Relaxed structures from a DFT study of interstitial O in amorphous In-Zn oxide (In:Zn = 1:3)

They can include metastable forms and reference structures, such as a clean host or a free molecule. Learned potentials proposed many of the starting structures, and made any amorphous part.

A periodic cell (In18O82Zn54), relaxed in r2SCAN:
154
Lattice="12.2725 0 0 0 12.2725 0 0 0 12.2725" pbc="T T T"
Zn 2.056 0.501 0.101
O 0.236 9.093 0.133
O 7.04 1.895 0.171
O 9.881 6.44 0.223
Zn 2.32 9.318 0.274
O 12.247 12.078 0.379
In 9.113 1.594 0.537
Zn 3.14 3.136 0.451
O 4.692 6.796 0.595
O 9.357 10.149 0.64
Zn 5.381 4.988 0.71
Zn 9.018 8.144 0.726
In 10.575 4.545 0.847
O 10.998 2.458 0.93
O 0.397 4.559 1.139
O 7.245 5.217 1.254
O 1.939 7.486 1.318
Zn 5.247 11.059 1.416
O 2.025 1.877 1.514
O 3.922 9.607 1.499
Zn 5.774 2.206 1.653
O 4.478 3.664 1.797
Zn 12.184 8.61 1.962
O 8.967 0.453 2.239
Zn 0.317 2.648 2.217
O 5.045 0.485 2.337
Zn 1.081 5.917 2.3
O 7.05 10.675 2.283
Zn 0.193 11.787 2.341
Zn 7.128 6.714 2.397
In 3.807 7.485 2.431
Zn 9.414 10.719 2.51
O 8.556 8.07 2.657
O 9.915 4.67 2.824
Zn 3.214 1.021 2.902
Zn 7.961 4.173 2.885
O 11.422 10.174 2.903
Zn 7.128 0.312 3.006
O 7.092 2.514 3.142
O 2.785 5.758 3.183
O 11.963 7.103 3.167
Zn 3.294 10.237 3.242
O 2.062 11.683 3.229
O 11.934 1.116 3.265
O 5.712 7.491 3.439
In 9.856 6.715 3.739
Zn 10.073 0.828 3.821
In 6.759 9.302 3.759
In 3.711 4.128 3.87
O 2.731 8.483 3.979
O 7.899 5.755 4.125
O 0.48 3.579 4.29
O 3.881 2.106 4.413
Zn 10.843 3.898 4.384
Zn 1.029 7.808 4.549
O 4.848 10.064 4.534
O 9.362 11.301 4.481
O 6.686 0.312 4.93
O 5.488 4.503 4.881
In 6.143 2.458 5.045
Zn 0.075 1.725 5.123
Zn 1.559 11.388 5.119
O 10.259 2.197 5.207
Zn 6.219 6.285 5.158
In 10.987 10.199 5.241
Zn 4.955 11.873 5.207
O 10.211 8.154 5.267
O 0.734 9.538 5.543
Zn 3.787 8.59 5.551
O 10.293 5.294 5.656
O 7.489 9.429 5.711
O 12.072 12.024 5.65
Zn 1.017 4.671 5.864
Zn 8.373 4.869 5.911
Zn 8.01 11.403 5.925
O 2.917 4.247 5.956
O 3.206 12.149 5.994
O 0.932 6.622 6.072
Zn 11.38 6.953 6.306
O 7.636 3.158 6.424
O 4.989 7.307 6.36
In 3.189 2.198 6.54
Zn 4.007 5.575 6.828
O 7.629 6.404 6.816
O 1.139 1.839 6.867
O 5.222 1.785 6.941
Zn 6.005 8.955 6.922
In 8.849 8.216 6.968
In 9.363 2.048 7.067
O 3.266 9.159 7.408
Zn 1.244 9.33 7.367
O 10.082 10.01 7.386
Zn 0.135 0.123 7.504
O 8.261 0.258 7.542
O 5.722 10.876 7.517
O 0.125 4.544 7.746
Zn 10.472 5.048 7.828
In 3.591 11.212 7.823
Zn 6.315 3.126 7.983
O 10.388 7.017 8.001
Zn 6.274 0.467 8.103
O 5.377 4.767 8.074
O 10.946 1.169 8.247
O 1.49 11.171 8.193
O 2.818 6.136 8.442
Zn 0.853 6.274 8.446
O 9.393 3.635 8.48
O 7.26 8.479 8.472
In 0.694 2.75 8.754
O 2.888 3.032 8.763
In 6.795 6.255 8.772
O 0.613 8.266 8.796
Zn 11.11 9.146 8.807
In 9.637 11.908 9.141
In 3.576 7.994 9.16
Zn 6.489 10.208 9.276
O 4.317 0.048 9.4
O 6.604 1.841 9.502
In 3.9 4.749 9.666
O 11.462 10.983 9.834
Zn 3.196 1.548 9.944
O 5.081 6.729 9.938
Zn 10.096 2.937 10.1
O 8.453 6.464 10.07
O 4.926 9.396 10.11
O 8.156 10.714 10.101
Zn 1.096 11.451 10.079
Zn 8.408 8.554 10.2
O 1.252 1.128 10.316
O 12.257 6.139 10.409
Zn 10.385 6.642 10.41
O 11.964 3.245 10.544
O 6.66 4.668 10.59
O 10.338 8.636 10.557
Zn 7.507 2.932 10.787
Zn 0.556 7.962 10.818
O 9.858 1.036 10.892
Zn 4.22 10.982 10.931
O 2.529 8.033 10.962
O 5.37 4.172 11.145
Zn 5.694 1.039 11.213
Zn 0.7 4.655 11.43
O 2.67 4.657 11.489
Zn 5.57 7.903 11.46
O 2.406 11.04 11.531
Zn 11.851 1.463 11.591
O 9.112 3.718 11.685
O 3.87 1.577 11.755
Zn 8.128 5.557 11.784
In 11.068 10.458 11.81
O 7.344 8.502 11.918
O 5.884 11.459 11.88
Zn 2.848 6.5 12.119
Zn 7.575 10.519 12.087

A periodic cell (In18O82Zn54), relaxed in HSE06:
154
Lattice="12.2725 0 0 0 12.2725 0 0 0 12.2725" pbc="T T T"
Zn 2.059 0.504 0.076
O 0.233 9.088 0.133
O 7.055 1.897 0.181
O 9.878 6.427 0.218
Zn 2.328 9.313 0.267
Zn 3.157 3.127 0.448
O 12.246 12.075 0.371
In 9.118 1.594 0.546
O 4.7 6.808 0.602
O 9.361 10.163 0.623
Zn 5.381 4.997 0.716
Zn 9.018 8.15 0.708
O 10.987 2.466 0.924
In 10.565 4.545 0.858
O 0.376 4.57 1.134
O 7.24 5.229 1.258
O 1.954 7.488 1.311
Zn 5.28 11.052 1.423
O 2.027 1.873 1.503
O 3.932 9.609 1.507
Zn 5.785 2.203 1.673
O 4.488 3.661 1.795
Zn 12.165 8.621 1.965
O 8.961 0.46 2.241
Zn 0.317 2.639 2.206
O 5.055 0.478 2.342
Zn 1.085 5.927 2.288
O 7.064 10.664 2.332
Zn 0.191 11.792 2.342
Zn 7.139 6.731 2.401
In 3.803 7.484 2.429
Zn 9.388 10.715 2.507
O 8.583 8.055 2.637
O 9.908 4.675 2.826
Zn 3.219 1.018 2.897
Zn 7.943 4.189 2.887
O 11.411 10.183 2.898
Zn 7.13 0.31 3.032
O 7.092 2.519 3.163
O 2.804 5.74 3.153
O 11.962 7.106 3.16
Zn 3.289 10.224 3.242
O 2.067 11.678 3.234
O 11.929 1.121 3.263
O 5.709 7.499 3.431
In 9.855 6.712 3.729
Zn 10.078 0.814 3.829
In 6.724 9.302 3.782
In 3.729 4.133 3.871
O 2.729 8.468 3.977
O 7.901 5.766 4.128
O 0.461 3.575 4.311
O 3.873 2.118 4.408
Zn 10.827 3.891 4.391
O 9.371 11.298 4.49
Zn 1.019 7.812 4.554
O 4.834 10.061 4.554
O 5.496 4.496 4.876
O 6.687 0.32 4.953
Zn 0.057 1.731 5.13
In 6.148 2.459 5.055
Zn 1.556 11.393 5.12
O 10.244 2.189 5.219
Zn 6.211 6.286 5.154
O 10.208 8.142 5.247
In 10.985 10.194 5.244
Zn 4.966 11.859 5.243
O 0.725 9.541 5.546
Zn 3.769 8.588 5.558
O 12.073 12.026 5.648
O 10.281 5.282 5.663
O 7.491 9.418 5.704
Zn 1.026 4.674 5.867
Zn 8.36 4.874 5.917
Zn 8.024 11.398 5.934
O 2.929 4.247 5.952
O 3.206 12.153 6.007
O 0.919 6.624 6.072
Zn 11.364 6.943 6.297
O 7.632 3.155 6.432
O 4.98 7.309 6.353
In 3.187 2.2 6.52
Zn 4.005 5.574 6.847
O 7.615 6.409 6.82
O 1.151 1.846 6.888
O 5.209 1.798 6.934
Zn 6.014 8.946 6.917
In 8.854 8.2 6.951
In 9.354 2.041 7.072
O 10.088 9.973 7.348
O 3.264 9.158 7.426
Zn 1.244 9.334 7.373
Zn 0.128 0.133 7.501
O 5.709 10.876 7.505
O 8.261 0.259 7.553
O 0.142 4.546 7.755
Zn 10.486 5.033 7.817
In 3.578 11.207 7.822
Zn 6.304 3.127 7.987
O 10.376 7.004 7.99
Zn 6.266 0.475 8.093
O 5.379 4.775 8.09
O 10.922 1.148 8.246
O 1.485 11.174 8.192
O 9.407 3.621 8.473
O 2.825 6.143 8.458
Zn 0.853 6.285 8.454
O 7.27 8.477 8.459
In 0.734 2.772 8.759
O 2.902 3.044 8.777
In 6.799 6.257 8.773
O 0.59 8.275 8.793
Zn 11.087 9.149 8.81
In 3.588 7.994 9.165
In 9.627 11.941 9.17
Zn 6.486 10.196 9.253
O 4.312 0.035 9.383
O 6.597 1.839 9.507
In 3.903 4.758 9.672
O 11.438 10.99 9.848
Zn 3.207 1.54 9.936
O 5.092 6.738 9.93
Zn 10.117 2.951 10.101
O 8.443 6.455 10.064
O 4.926 9.397 10.105
O 8.152 10.726 10.071
Zn 1.087 11.454 10.075
Zn 8.408 8.538 10.181
O 1.262 1.126 10.318
O 12.256 6.14 10.413
Zn 10.382 6.648 10.427
O 11.987 3.237 10.53
O 6.644 4.651 10.594
O 10.329 8.637 10.56
Zn 7.51 2.925 10.795
Zn 0.562 7.962 10.81
O 9.842 1.05 10.902
Zn 4.226 10.987 10.924
O 2.533 8.031 10.95
O 5.376 4.206 11.139
Zn 5.708 1.036 11.227
Zn 0.704 4.658 11.432
O 2.677 4.661 11.49
Zn 5.571 7.911 11.457
O 2.41 11.032 11.523
Zn 11.842 1.458 11.583
O 3.88 1.572 11.746
O 9.12 3.719 11.681
Zn 8.13 5.544 11.778
In 11.077 10.453 11.815
O 7.35 8.507 11.899
O 5.891 11.453 11.883
Zn 7.594 10.518 12.031
Zn 2.868 6.507 12.116

A periodic cell (In18O82Zn54, charge -1, net moment 1 μB), relaxed in r2SCAN:
154
Lattice="12.2725 0 0 0 12.2725 0 0 0 12.2725" pbc="T T T"
Zn 2.001 0.488 0.074
O 0.23 9.089 0.142
O 6.947 1.906 0.239
O 9.912 6.484 0.294
Zn 2.321 9.301 0.269
Zn 3.221 3.113 0.381
O 12.218 12.102 0.378
In 9.011 1.66 0.492
Zn 5.375 4.93 0.648
O 4.679 6.759 0.622
O 9.37 10.167 0.662
Zn 9.029 8.179 0.78
O 10.932 2.473 0.895
In 10.541 4.554 0.863
O 0.36 4.561 1.154
O 7.227 5.247 1.27
O 1.926 7.474 1.327
O 1.995 1.912 1.465
O 3.909 9.589 1.501
Zn 5.216 11.075 1.482
Zn 5.72 2.144 1.756
O 4.463 3.633 1.832
Zn 12.181 8.606 1.967
Zn 0.289 2.668 2.129
O 9.028 0.482 2.203
Zn 1.073 5.904 2.317
O 7.055 10.73 2.304
Zn 0.168 11.804 2.33
Zn 7.11 6.735 2.426
In 3.799 7.472 2.441
O 4.935 0.426 2.527
Zn 9.442 10.745 2.522
O 8.541 8.097 2.699
O 9.902 4.677 2.842
Zn 3.074 1.091 2.891
Zn 7.938 4.179 2.907
O 11.42 10.184 2.914
Zn 7.264 0.338 3.068
O 11.976 1.17 3.241
O 7.11 2.491 3.162
O 2.771 5.763 3.211
O 11.961 7.112 3.185
Zn 3.233 10.224 3.217
O 2.017 11.68 3.205
O 5.699 7.515 3.46
Zn 10.121 0.86 3.797
In 9.852 6.731 3.759
In 6.734 9.336 3.768
In 3.711 4.128 3.878
O 2.731 8.483 3.994
O 7.901 5.766 4.127
O 0.512 3.636 4.317
O 3.83 2.101 4.443
Zn 10.88 3.936 4.377
O 4.823 10.118 4.492
O 9.341 11.35 4.486
Zn 1.025 7.828 4.556
O 5.53 4.492 4.805
Zn 4.813 12.065 4.778
O 6.66 0.336 4.932
Zn 0.123 1.775 5.106
In 6.177 2.481 5.091
Zn 1.545 11.394 5.112
O 10.307 2.225 5.178
Zn 6.213 6.272 5.184
O 10.212 8.186 5.275
In 10.968 10.235 5.258
Zn 3.826 8.635 5.542
O 10.333 5.348 5.644
O 0.721 9.554 5.558
O 12.06 12.059 5.602
O 7.472 9.447 5.718
Zn 1.045 4.722 5.878
Zn 8.417 4.884 5.915
Zn 7.939 11.417 5.938
O 3.204 12.164 5.916
O 2.943 4.292 5.964
O 0.951 6.675 6.11
Zn 11.404 7.041 6.335
O 7.716 3.16 6.383
O 4.994 7.325 6.359
In 3.203 2.254 6.601
O 7.647 6.427 6.784
O 1.145 1.857 6.871
Zn 3.96 5.63 6.896
O 5.249 1.846 6.972
In 9.396 2.011 7.02
In 8.845 8.249 6.974
Zn 6.019 8.949 6.97
O 3.296 9.133 7.434
Zn 1.276 9.3 7.375
O 10.087 10.025 7.38
Zn 0.145 0.119 7.465
O 8.258 0.27 7.544
O 5.763 10.856 7.596
In 3.619 11.21 7.708
O 0.205 4.578 7.761
Zn 10.578 5.112 7.783
Zn 6.375 3.136 8.045
O 5.307 4.773 8.04
O 10.364 7.042 8.02
Zn 6.251 0.466 8.125
O 1.49 11.165 8.134
O 10.953 1.128 8.212
O 9.652 3.612 8.39
O 2.854 6.136 8.546
Zn 0.902 6.287 8.516
O 7.295 8.472 8.495
In 0.647 2.743 8.773
O 2.87 3.021 8.791
In 6.894 6.156 8.752
O 0.589 8.277 8.811
Zn 11.104 9.187 8.821
O 7.59 4.134 9.219
In 3.686 7.961 9.203
In 9.611 11.954 9.173
Zn 6.499 10.209 9.326
O 4.167 12.234 9.384
O 6.493 1.67 9.615
In 4.007 4.692 9.748
O 11.45 11.014 9.84
Zn 3.179 1.522 9.943
O 5.219 6.667 9.986
Zn 1.112 11.455 10.018
Zn 9.923 3.047 10.177
O 8.405 6.537 10.229
O 4.97 9.353 10.187
O 8.157 10.73 10.163
O 1.194 1.138 10.307
Zn 8.385 8.591 10.259
O 12.234 6.154 10.438
O 11.871 3.273 10.537
Zn 10.373 6.684 10.454
O 10.331 8.667 10.566
Zn 0.578 7.97 10.822
O 9.811 1.098 10.87
Zn 7.05 3.186 10.866
Zn 4.181 10.953 10.924
O 2.552 8.011 10.965
O 5.361 4.039 11.217
Zn 5.674 0.976 11.25
Zn 0.672 4.631 11.428
Zn 11.776 1.469 11.548
O 2.626 4.649 11.495
Zn 5.612 7.86 11.517
O 2.354 11.006 11.514
O 3.811 1.452 11.778
O 8.963 3.768 11.758
In 11.073 10.464 11.81
Zn 8.144 5.628 11.876
O 5.829 11.419 11.946
O 7.344 8.531 12.012
Zn 2.836 6.475 12.133
Zn 7.552 10.537 12.161

A periodic cell (In18O82Zn54, charge -1, net moment 1 μB), relaxed in HSE06:
154
Lattice="12.2725 0 0 0 12.2725 0 0 0 12.2725" pbc="T T T"
Zn 2.009 0.493 0.048
O 0.225 9.088 0.146
O 6.96 1.889 0.251
O 9.911 6.467 0.284
Zn 2.326 9.298 0.262
Zn 3.225 3.11 0.385
O 12.221 12.1 0.372
In 9.017 1.658 0.501
Zn 5.379 4.934 0.648
O 4.687 6.77 0.624
O 9.374 10.18 0.646
Zn 9.029 8.184 0.762
O 10.923 2.482 0.887
In 10.531 4.553 0.879
O 0.341 4.567 1.153
O 7.225 5.258 1.275
O 1.938 7.473 1.318
O 1.996 1.904 1.456
O 3.913 9.591 1.507
Zn 5.241 11.067 1.486
Zn 5.724 2.141 1.765
O 4.47 3.63 1.828
Zn 12.16 8.619 1.974
Zn 0.285 2.654 2.113
O 9.022 0.489 2.21
Zn 1.075 5.915 2.307
O 7.064 10.716 2.347
Zn 0.166 11.811 2.333
Zn 7.122 6.753 2.429
In 3.794 7.469 2.435
O 4.941 0.417 2.535
Zn 9.418 10.741 2.52
O 8.571 8.08 2.68
O 9.894 4.681 2.847
Zn 3.074 1.081 2.888
Zn 7.918 4.194 2.906
O 11.408 10.194 2.911
Zn 7.262 0.337 3.084
O 11.969 1.175 3.242
O 7.104 2.497 3.175
O 2.788 5.744 3.18
O 11.958 7.115 3.179
Zn 3.227 10.209 3.217
O 2.019 11.672 3.212
O 5.695 7.526 3.449
Zn 10.124 0.846 3.812
In 9.851 6.726 3.757
In 6.698 9.339 3.792
In 3.725 4.131 3.877
O 2.725 8.465 3.989
O 7.899 5.776 4.131
O 0.49 3.633 4.347
O 3.811 2.113 4.435
Zn 10.86 3.927 4.39
O 4.806 10.115 4.51
O 9.35 11.345 4.497
Zn 1.014 7.83 4.565
O 5.532 4.485 4.805
Zn 4.817 12.06 4.796
O 6.659 0.342 4.946
Zn 0.103 1.781 5.119
In 6.18 2.482 5.093
Zn 1.54 11.399 5.116
O 10.288 2.216 5.197
Zn 6.203 6.275 5.178
O 10.211 8.174 5.262
In 10.967 10.229 5.261
Zn 3.804 8.627 5.547
O 0.712 9.557 5.56
O 12.059 12.06 5.606
O 10.316 5.337 5.655
O 7.474 9.44 5.71
Zn 1.05 4.724 5.889
Zn 8.399 4.891 5.92
Zn 7.949 11.417 5.942
O 3.203 12.167 5.928
O 2.951 4.292 5.962
O 0.934 6.676 6.112
Zn 11.383 7.023 6.338
O 7.71 3.154 6.382
O 4.986 7.329 6.353
In 3.2 2.259 6.582
O 7.633 6.437 6.786
O 1.153 1.864 6.897
Zn 3.962 5.623 6.918
O 5.232 1.854 6.955
In 9.385 2.009 7.033
In 8.85 8.236 6.96
Zn 6.028 8.945 6.963
O 3.291 9.133 7.448
Zn 1.274 9.308 7.382
O 10.094 9.991 7.353
Zn 0.134 0.133 7.468
O 8.254 0.271 7.553
O 5.75 10.854 7.587
In 3.611 11.204 7.705
O 0.209 4.578 7.777
Zn 10.576 5.083 7.787
Zn 6.37 3.14 8.031
O 10.347 7.021 8.017
Zn 6.237 0.475 8.111
O 5.319 4.783 8.06
O 1.487 11.171 8.132
O 10.92 1.107 8.215
O 9.61 3.602 8.404
Zn 0.902 6.294 8.526
O 7.307 8.475 8.481
O 2.859 6.14 8.563
In 6.894 6.174 8.748
In 0.7 2.77 8.785
O 2.891 3.033 8.799
O 0.569 8.284 8.808
Zn 11.086 9.19 8.828
O 7.606 4.151 9.203
In 3.686 7.962 9.205
In 9.6 11.974 9.193
Zn 6.493 10.198 9.304
O 4.17 12.226 9.366
O 6.483 1.681 9.607
In 4.022 4.7 9.758
Zn 3.196 1.516 9.932
O 11.43 11.018 9.855
O 5.222 6.685 9.971
Zn 1.103 11.458 10.014
O 8.152 10.738 10.135
Zn 9.95 3.04 10.183
O 8.389 6.534 10.226
Zn 8.386 8.583 10.243
O 4.965 9.355 10.177
O 1.208 1.139 10.304
O 12.235 6.155 10.444
O 11.896 3.265 10.526
Zn 10.368 6.69 10.463
O 10.325 8.668 10.573
Zn 0.578 7.971 10.819
O 9.804 1.096 10.887
Zn 7.062 3.167 10.868
Zn 4.186 10.959 10.914
O 2.551 8.013 10.955
O 5.398 4.077 11.201
Zn 5.688 0.973 11.255
Zn 0.675 4.638 11.435
Zn 11.773 1.461 11.539
O 2.636 4.652 11.494
Zn 5.611 7.87 11.511
O 2.358 11.002 11.505
O 3.822 1.46 11.766
O 8.965 3.76 11.757
In 11.082 10.464 11.817
Zn 8.151 5.615 11.874
O 5.834 11.414 11.947
O 7.35 8.536 11.994
Zn 2.855 6.482 12.126
Zn 7.567 10.536 12.11

A periodic cell (In18O82Zn54, charge -2), relaxed in r2SCAN:
154
Lattice="12.2725 0 0 0 12.2725 0 0 0 12.2725" pbc="T T T"
Zn 1.942 0.492 0.067
O 0.247 9.107 0.137
O 6.893 1.898 0.251
Zn 3.269 3.11 0.332
Zn 2.339 9.318 0.259
In 8.976 1.683 0.447
O 9.92 6.498 0.356
O 12.193 12.134 0.358
O 4.663 6.765 0.623
Zn 5.347 4.941 0.69
O 9.36 10.176 0.667
Zn 9.021 8.193 0.801
O 10.911 2.441 0.91
In 10.554 4.53 0.86
O 0.362 4.543 1.158
O 7.193 5.26 1.309
O 1.919 7.478 1.33
O 2.01 1.922 1.447
O 3.914 9.596 1.491
Zn 5.21 11.099 1.481
Zn 5.722 2.15 1.799
O 4.448 3.619 1.86
Zn 12.199 8.596 1.95
Zn 0.297 2.653 2.068
O 9.017 0.494 2.171
Zn 1.087 5.881 2.316
O 7.047 10.745 2.305
Zn 0.168 11.805 2.31
In 3.798 7.477 2.438
O 4.917 0.433 2.547
Zn 7.111 6.746 2.463
Zn 9.439 10.755 2.52
O 8.537 8.109 2.72
O 9.904 4.679 2.841
Zn 3.052 1.119 2.897
Zn 7.949 4.181 2.922
O 11.424 10.183 2.889
Zn 7.282 0.349 3.087
O 12.014 1.183 3.22
O 7.115 2.497 3.2
O 2.788 5.761 3.207
O 11.97 7.109 3.168
Zn 3.261 10.239 3.212
O 2.023 11.676 3.168
O 5.692 7.532 3.472
Zn 10.144 0.88 3.73
In 9.87 6.733 3.755
In 6.727 9.353 3.776
In 3.713 4.119 3.901
O 2.752 8.501 3.989
O 7.914 5.772 4.151
O 0.551 3.668 4.346
Zn 10.923 3.952 4.36
O 3.797 2.093 4.479
Zn 1.034 7.853 4.511
O 4.83 10.145 4.497
O 9.338 11.365 4.471
O 5.551 4.488 4.809
Zn 4.789 12.116 4.766
O 6.657 0.341 4.94
Zn 0.154 1.791 5.082
O 10.314 2.229 5.113
In 6.2 2.494 5.148
Zn 1.555 11.375 5.072
Zn 6.248 6.256 5.215
O 10.218 8.197 5.265
In 10.962 10.243 5.256
Zn 3.858 8.628 5.534
O 0.721 9.558 5.545
O 12.072 12.057 5.535
O 10.368 5.383 5.605
O 7.474 9.439 5.725
Zn 1.09 4.774 5.893
Zn 8.474 4.878 5.925
Zn 7.929 11.408 5.938
O 3.185 12.143 5.913
O 2.985 4.326 5.973
O 0.99 6.735 6.075
Zn 11.447 7.083 6.326
O 7.776 3.16 6.433
O 5.03 7.321 6.355
In 3.185 2.31 6.689
O 7.678 6.387 6.835
O 1.102 1.866 6.876
Zn 4.039 5.617 6.925
O 5.259 1.866 6.985
In 9.451 1.938 6.963
In 8.852 8.232 6.979
Zn 6.041 8.928 7.003
Zn 1.304 9.236 7.349
Zn 0.223 0.05 7.396
O 3.323 9.1 7.431
O 10.092 10.005 7.374
O 8.238 0.261 7.537
O 5.76 10.844 7.613
O 0.3 4.665 7.749
Zn 10.621 5.152 7.744
In 3.613 11.185 7.692
O 10.382 7.047 7.995
Zn 6.221 0.466 8.115
O 10.968 0.929 8.125
Zn 6.491 3.116 8.128
O 5.372 4.735 8.072
O 1.496 11.099 8.137
O 10.236 3.404 8.226
O 7.322 8.469 8.511
O 2.907 6.145 8.555
Zn 0.95 6.291 8.581
In 0.218 2.727 8.677
O 2.885 3.04 8.765
In 6.979 6.029 8.823
O 0.591 8.269 8.811
Zn 11.105 9.181 8.831
In 3.754 7.942 9.213
In 9.592 11.947 9.184
Zn 6.511 10.207 9.333
O 7.756 4.054 9.356
O 4.085 12.244 9.363
O 6.46 1.628 9.63
In 3.992 4.644 9.736
Zn 3.029 1.526 9.894
O 11.426 10.992 9.861
O 5.281 6.637 10.011
Zn 1.068 11.486 9.998
Zn 9.604 3.259 10.051
O 1.05 1.18 10.223
O 4.983 9.359 10.201
O 8.157 10.723 10.184
O 8.448 6.538 10.286
Zn 8.391 8.584 10.266
O 12.264 6.181 10.485
O 11.709 3.346 10.566
Zn 10.409 6.688 10.561
O 10.333 8.662 10.583
O 9.729 1.172 10.796
Zn 0.611 8.001 10.816
Zn 6.928 3.194 10.897
Zn 4.151 10.968 10.894
O 2.583 8.022 10.962
Zn 5.598 0.978 11.246
O 5.219 3.974 11.304
Zn 0.663 4.575 11.39
Zn 11.673 1.523 11.482
O 2.592 4.658 11.489
Zn 5.627 7.848 11.529
O 2.321 11.018 11.49
O 3.723 1.418 11.719
In 11.071 10.466 11.826
O 8.941 3.796 11.866
Zn 8.142 5.634 11.933
O 5.8 11.421 11.94
O 7.345 8.539 12.029
Zn 2.815 6.471 12.126
Zn 7.533 10.546 12.165

A periodic cell (In18O82Zn54, charge -2), relaxed in HSE06:
154
Lattice="12.2725 0 0 0 12.2725 0 0 0 12.2725" pbc="T T T"
Zn 1.946 0.497 0.042
O 0.242 9.102 0.138
O 6.9 1.894 0.252
Zn 3.274 3.107 0.331
Zn 2.344 9.311 0.255
O 9.924 6.489 0.354
O 12.192 12.131 0.351
In 8.974 1.692 0.461
O 4.669 6.774 0.625
O 9.364 10.188 0.65
Zn 5.346 4.945 0.696
Zn 9.02 8.201 0.788
O 10.903 2.445 0.911
In 10.548 4.529 0.881
O 0.347 4.546 1.153
O 7.187 5.275 1.313
O 1.932 7.476 1.321
O 2.013 1.911 1.44
O 3.922 9.597 1.495
Zn 5.239 11.091 1.486
Zn 5.725 2.149 1.806
O 4.45 3.614 1.858
Zn 0.297 2.635 2.05
Zn 12.179 8.606 1.954
O 9.008 0.505 2.177
Zn 1.09 5.888 2.303
O 7.06 10.731 2.349
Zn 0.171 11.808 2.31
In 3.794 7.472 2.432
Zn 7.122 6.764 2.467
Zn 9.415 10.754 2.515
O 4.928 0.425 2.556
O 8.564 8.093 2.704
O 9.895 4.685 2.849
Zn 3.054 1.109 2.897
Zn 7.928 4.198 2.92
O 11.411 10.192 2.883
Zn 7.279 0.348 3.105
O 12.013 1.184 3.223
O 7.109 2.504 3.211
O 2.805 5.743 3.179
O 11.971 7.111 3.164
Zn 3.262 10.226 3.21
O 2.027 11.665 3.172
O 5.689 7.544 3.461
Zn 10.152 0.865 3.742
In 9.87 6.729 3.753
In 6.697 9.355 3.8
In 3.724 4.118 3.902
O 2.754 8.485 3.985
O 7.911 5.783 4.156
O 0.531 3.667 4.372
Zn 10.907 3.946 4.373
O 3.771 2.103 4.478
Zn 1.035 7.846 4.519
O 4.82 10.144 4.511
O 9.35 11.363 4.479
O 5.554 4.481 4.805
Zn 4.795 12.115 4.788
O 6.661 0.348 4.958
Zn 0.147 1.795 5.091
O 10.304 2.219 5.127
Zn 1.553 11.371 5.072
In 6.21 2.5 5.153
Zn 6.238 6.258 5.211
O 10.213 8.19 5.248
In 10.964 10.236 5.253
Zn 3.846 8.627 5.538
O 0.714 9.553 5.547
O 12.074 12.052 5.537
O 10.354 5.379 5.61
O 7.479 9.434 5.719
Zn 1.094 4.771 5.906
Zn 8.458 4.889 5.928
Zn 7.948 11.408 5.941
O 3.185 12.129 5.922
O 2.995 4.336 5.969
O 0.976 6.732 6.081
Zn 11.434 7.087 6.321
O 5.028 7.328 6.348
O 7.776 3.16 6.437
In 3.187 2.334 6.691
O 7.669 6.392 6.85
O 1.11 1.873 6.896
Zn 4.041 5.62 6.943
O 5.253 1.874 6.964
In 9.446 1.944 6.968
In 8.859 8.222 6.968
Zn 6.055 8.923 7.002
O 10.106 9.977 7.341
Zn 0.222 0.055 7.392
O 3.326 9.1 7.445
Zn 1.308 9.24 7.356
O 8.256 0.269 7.545
O 5.753 10.848 7.607
Zn 10.634 5.144 7.73
In 3.607 11.179 7.693
O 0.303 4.653 7.764
O 10.374 7.04 7.984
Zn 6.212 0.474 8.093
O 10.966 0.937 8.134
Zn 6.487 3.12 8.131
O 5.381 4.744 8.082
O 1.492 11.099 8.138
O 10.223 3.402 8.228
O 7.342 8.482 8.499
O 2.915 6.148 8.57
Zn 0.952 6.288 8.59
In 0.174 2.715 8.67
O 2.943 3.041 8.756
In 6.987 6.017 8.832
O 0.575 8.272 8.807
Zn 11.091 9.188 8.832
In 3.76 7.939 9.218
In 9.586 11.981 9.209
Zn 6.511 10.199 9.316
O 7.755 4.051 9.37
O 4.077 12.23 9.354
O 6.446 1.626 9.618
In 3.999 4.642 9.736
Zn 3.03 1.523 9.879
O 11.402 11.005 9.872
O 5.293 6.649 9.995
Zn 1.059 11.49 9.996
Zn 9.6 3.264 10.063
O 1.052 1.183 10.22
Zn 8.396 8.571 10.248
O 4.982 9.358 10.192
O 8.157 10.738 10.157
O 8.448 6.529 10.282
O 12.269 6.182 10.487
O 11.711 3.338 10.558
Zn 10.414 6.699 10.583
O 10.331 8.667 10.584
O 9.712 1.181 10.812
Zn 0.618 8.003 10.809
Zn 6.915 3.18 10.895
Zn 4.15 10.967 10.888
O 2.588 8.022 10.953
Zn 5.602 0.97 11.245
O 5.226 3.997 11.299
Zn 0.661 4.576 11.387
Zn 11.663 1.522 11.481
O 2.595 4.658 11.484
Zn 5.626 7.855 11.522
O 2.319 11.011 11.486
O 3.727 1.423 11.706
In 11.08 10.464 11.831
O 8.949 3.796 11.887
Zn 8.156 5.627 11.937
O 5.806 11.414 11.941
O 7.353 8.541 12.007
Zn 2.832 6.473 12.118
Zn 7.55 10.545 12.111
